Relaxed structures from a DFT study of Ti(cyclo[CCHCHCHCH])Cl3 adsorbed on Si-terminated TiSi(210) (axes b < c < a)

They can include metastable forms and reference structures, such as a clean host or a free molecule. Learned potentials proposed many of the starting structures, and made any amorphous part.

A slab (C5Cl3H4Si32Ti33), relaxed in rev-vdW-DF2 with the first 36 atoms held:
77
Lattice="10.9641 0 0 -4.5495 8.8918 0 0 0 25" pbc="T T F"
Si -0.157 1.901 6
Si 4.657 3.206 6
Si -2.432 6.347 6
Si 2.382 7.652 6
Ti 2.087 3.151 6.142
Ti 6.984 4.295 6.142
Ti -0.188 7.597 6.142
Ti 4.709 8.741 6.142
Ti 1.447 0.019 6.636
Ti 6.344 1.162 6.636
Ti -0.828 4.465 6.636
Ti 4.069 5.608 6.636
Si 3.774 1.107 6.778
Si 8.588 2.413 6.778
Si 1.499 5.553 6.778
Si 6.313 6.859 6.778
Si 8.401 0.67 8.426
Si 2.251 1.975 8.426
Si 6.126 5.116 8.426
Si -0.024 6.421 8.426
Ti -0.319 1.92 8.568
Ti 4.578 3.064 8.568
Ti -2.594 6.366 8.568
Ti 2.303 7.51 8.568
Ti 7.73 3.234 9.062
Ti 1.663 4.377 9.062
Ti 5.455 7.68 9.062
Ti -0.612 8.823 9.062
Si 6.182 1.181 9.204
Si -0.907 4.322 9.204
Si 3.907 5.627 9.204
Si -3.182 8.768 9.204
Si -0.155 0.744 10.852
Si 3.72 3.885 10.852
Si -2.43 5.19 10.852
Si 1.445 8.331 10.852
Ti 8.234 0.698 11.021
Ti 5.976 5.098 11.019
Ti -0.097 6.269 10.995
Ti 2.152 1.841 11.051
Ti 5.322 2.013 11.496
Ti -0.73 3.165 11.506
Ti 3.047 6.463 11.486
Ti -2.998 7.581 11.474
Si 5.397 7.541 11.626
Si -0.753 8.816 11.585
Si 7.641 3.108 11.684
Si 1.515 4.384 11.71
Ti 3.626 3.844 13.325
Ti -2.478 5.067 13.342
Si -0.963 7.139 13.332
Si 3.902 8.408 13.292
Ti 1.28 8.363 13.356
Si 1.309 2.745 13.539
Si 6.196 3.9 13.524
Ti -0.208 0.597 13.554
Ti 2.93 0.816 13.726
Ti 5.696 6.362 13.869
Ti 7.843 1.85 13.97
Si 5.181 1.843 14.141
Si -0.944 3.207 14.139
Ti 0.736 5.365 14.142
Si 3.189 6.27 14.065
Si -3.087 7.593 14.132
H 0.772 8.23 15.513
C 2.188 6.451 15.683
C 0.916 7.14 15.664
Ti 4.313 8.188 15.71
Cl -0.187 0.598 16.18
C 1.913 5.143 16.237
C -0.084 6.282 16.211
Cl 5.528 6.251 16.343
Cl 7.606 1.211 16.372
H 2.656 4.355 16.363
H -1.124 6.542 16.394
C 0.541 5.049 16.551
H 0.047 4.193 17.005

A slab (C5Cl3H4Si32Ti33), relaxed in rev-vdW-DF2 with the first 36 atoms held:
77
Lattice="10.9641 0 0 -4.5495 8.8918 0 0 0 25" pbc="T T F"
Si -0.157 1.901 6
Si 4.657 3.206 6
Si -2.432 6.347 6
Si 2.382 7.652 6
Ti 2.087 3.151 6.142
Ti 6.984 4.295 6.142
Ti -0.188 7.597 6.142
Ti 4.709 8.741 6.142
Ti 1.447 0.019 6.636
Ti 6.344 1.162 6.636
Ti -0.828 4.465 6.636
Ti 4.069 5.608 6.636
Si 3.774 1.107 6.778
Si 8.588 2.413 6.778
Si 1.499 5.553 6.778
Si 6.313 6.859 6.778
Si 8.401 0.67 8.426
Si 2.251 1.975 8.426
Si 6.126 5.116 8.426
Si -0.024 6.421 8.426
Ti -0.319 1.92 8.568
Ti 4.578 3.064 8.568
Ti -2.594 6.366 8.568
Ti 2.303 7.51 8.568
Ti 7.73 3.234 9.062
Ti 1.663 4.377 9.062
Ti 5.455 7.68 9.062
Ti -0.612 8.823 9.062
Si 6.182 1.181 9.204
Si -0.907 4.322 9.204
Si 3.907 5.627 9.204
Si -3.182 8.768 9.204
Si -0.155 0.744 10.852
Si 3.72 3.885 10.852
Si -2.43 5.19 10.852
Si 1.445 8.331 10.852
Ti 8.249 0.66 11.036
Ti 2.178 1.824 10.994
Ti 5.955 5.128 11.048
Ti -0.114 6.291 11.038
Ti 5.319 2.021 11.489
Ti -0.739 3.147 11.476
Ti 3.054 6.462 11.509
Ti -3 7.601 11.505
Si 1.524 4.375 11.58
Si 7.656 3.1 11.653
Si 5.37 7.559 11.695
Si -0.755 8.827 11.697
Si 1.275 2.711 13.307
Ti -2.464 5.089 13.348
Ti 1.367 8.257 13.323
Ti -0.197 0.627 13.359
Ti 3.558 3.891 13.388
Si 6.189 3.929 13.402
Si -0.95 7.182 13.533
Si 3.933 8.368 13.564
Ti 0.666 5.28 13.714
Ti 7.952 1.958 13.946
Si 5.42 1.75 14.033
Ti 5.619 6.3 13.996
Ti 2.956 0.901 14.083
Si -0.839 3.233 14.141
Si -3.186 7.62 14.145
Si 2.938 6.28 14.161
H 2.901 3.751 15.483
C 3.043 2.651 15.584
C 4.331 1.977 15.654
Ti 5.965 3.435 16.018
C 2.049 1.78 16.125
C 4.06 0.663 16.207
H 1.006 2.027 16.302
Cl 7.923 2.174 16.38
Cl 5.672 5.8 16.376
H 0.266 8.789 16.377
C 2.688 0.561 16.49
H -2.353 8.598 16.95
Cl 5.429 3.181 18.216

A slab (C5Cl3H4Si32Ti33), relaxed in rev-vdW-DF2 with the first 36 atoms held:
77
Lattice="10.9641 0 0 -4.5495 8.8918 0 0 0 25" pbc="T T F"
Si -0.157 1.901 6
Si 4.657 3.206 6
Si -2.432 6.347 6
Si 2.382 7.652 6
Ti 2.087 3.151 6.142
Ti 6.984 4.295 6.142
Ti -0.188 7.597 6.142
Ti 4.709 8.741 6.142
Ti 1.447 0.019 6.636
Ti 6.344 1.162 6.636
Ti -0.828 4.465 6.636
Ti 4.069 5.608 6.636
Si 3.774 1.107 6.778
Si 8.588 2.413 6.778
Si 1.499 5.553 6.778
Si 6.313 6.859 6.778
Si 8.401 0.67 8.426
Si 2.251 1.975 8.426
Si 6.126 5.116 8.426
Si -0.024 6.421 8.426
Ti -0.319 1.92 8.568
Ti 4.578 3.064 8.568
Ti -2.594 6.366 8.568
Ti 2.303 7.51 8.568
Ti 7.73 3.234 9.062
Ti 1.663 4.377 9.062
Ti 5.455 7.68 9.062
Ti -0.612 8.823 9.062
Si 6.182 1.181 9.204
Si -0.907 4.322 9.204
Si 3.907 5.627 9.204
Si -3.182 8.768 9.204
Si -0.155 0.744 10.852
Si 3.72 3.885 10.852
Si -2.43 5.19 10.852
Si 1.445 8.331 10.852
Ti 8.232 0.69 11.021
Ti 2.17 1.833 11.039
Ti 5.957 5.151 11.023
Ti -0.1 6.266 11.014
Ti 5.322 1.994 11.492
Ti -0.736 3.146 11.505
Ti 3.044 6.461 11.502
Ti -3.032 7.572 11.526
Si 5.343 7.586 11.632
Si -0.764 8.797 11.607
Si 7.64 3.115 11.65
Si 1.517 4.37 11.659
Ti 3.594 3.939 13.346
Ti 1.329 8.396 13.341
Ti -0.181 0.608 13.366
Si 6.149 3.91 13.391
Ti -2.492 5.094 13.398
Si -0.914 7.175 13.422
Si 1.35 2.717 13.498
Si 3.914 8.403 13.513
Ti 2.94 0.808 13.761
Ti 5.583 6.351 13.784
Ti 7.844 1.957 13.976
Ti 0.676 5.261 13.953
Si 5.174 1.859 14.132
Si -0.905 3.142 14.085
Si 3.004 6.319 14.163
Si -3.178 7.639 14.183
C -2.984 6.099 15.53
H 6.204 4.705 15.854
Cl 7.662 2.178 16.328
Ti -1.759 4.216 16.326
Cl 0.583 5.197 16.312
C 7.035 5.276 16.271
H -1.214 7.215 16.362
C -2.056 6.555 16.555
C 7.418 5.2 17.624
C -2.394 6.011 17.802
Cl -0.914 3.132 18.16
H 6.944 4.581 18.383
H -1.836 6.137 18.727

A slab (C5Cl3H4Si32Ti33), relaxed in rev-vdW-DF2 with the first 36 atoms held:
77
Lattice="10.9641 0 0 -4.5495 8.8918 0 0 0 25" pbc="T T F"
Si -0.157 1.901 6
Si 4.657 3.206 6
Si -2.432 6.347 6
Si 2.382 7.652 6
Ti 2.087 3.151 6.142
Ti 6.984 4.295 6.142
Ti -0.188 7.597 6.142
Ti 4.709 8.741 6.142
Ti 1.447 0.019 6.636
Ti 6.344 1.162 6.636
Ti -0.828 4.465 6.636
Ti 4.069 5.608 6.636
Si 3.774 1.107 6.778
Si 8.588 2.413 6.778
Si 1.499 5.553 6.778
Si 6.313 6.859 6.778
Si 8.401 0.67 8.426
Si 2.251 1.975 8.426
Si 6.126 5.116 8.426
Si -0.024 6.421 8.426
Ti -0.319 1.92 8.568
Ti 4.578 3.064 8.568
Ti -2.594 6.366 8.568
Ti 2.303 7.51 8.568
Ti 7.73 3.234 9.062
Ti 1.663 4.377 9.062
Ti 5.455 7.68 9.062
Ti -0.612 8.823 9.062
Si 6.182 1.181 9.204
Si -0.907 4.322 9.204
Si 3.907 5.627 9.204
Si -3.182 8.768 9.204
Si -0.155 0.744 10.852
Si 3.72 3.885 10.852
Si -2.43 5.19 10.852
Si 1.445 8.331 10.852
Ti 8.25 0.679 11.036
Ti 2.178 1.83 11.01
Ti 5.953 5.128 11.029
Ti -0.124 6.293 11.037
Ti 5.319 2.012 11.466
Ti -0.75 3.149 11.479
Ti 3.06 6.455 11.492
Ti -2.99 7.597 11.512
Si 7.624 3.132 11.608
Si 1.513 4.386 11.64
Si 5.382 7.553 11.673
Si -0.747 8.834 11.726
Ti -0.186 0.616 13.345
Si 1.268 2.706 13.349
Ti -2.449 5.087 13.345
Ti 1.392 8.304 13.316
Ti 3.568 3.853 13.441
Si 6.222 3.918 13.492
Si 3.964 8.38 13.513
Si -0.912 7.18 13.56
Ti 7.958 1.902 13.723
Si 5.457 1.738 14.007
Ti 0.702 5.244 13.952
Ti 5.594 6.32 14.007
Si -0.91 3.177 14.141
Si 2.972 6.315 14.052
Ti 3.038 0.967 14.181
Si -3.161 7.606 14.155
C 3.185 2.808 15.612
C 4.293 1.909 15.956
C 2.005 2.049 16.009
H 0.99 2.434 16.032
H 5.288 2.281 16.224
Ti 3.202 4.895 16.159
Cl 0.835 5.284 16.393
Cl 5.346 6.01 16.403
C 3.779 0.668 16.461
C 2.378 0.783 16.52
H -0.176 8.702 16.774
H 1.696 0.031 16.914
Cl 3.321 4.389 18.374
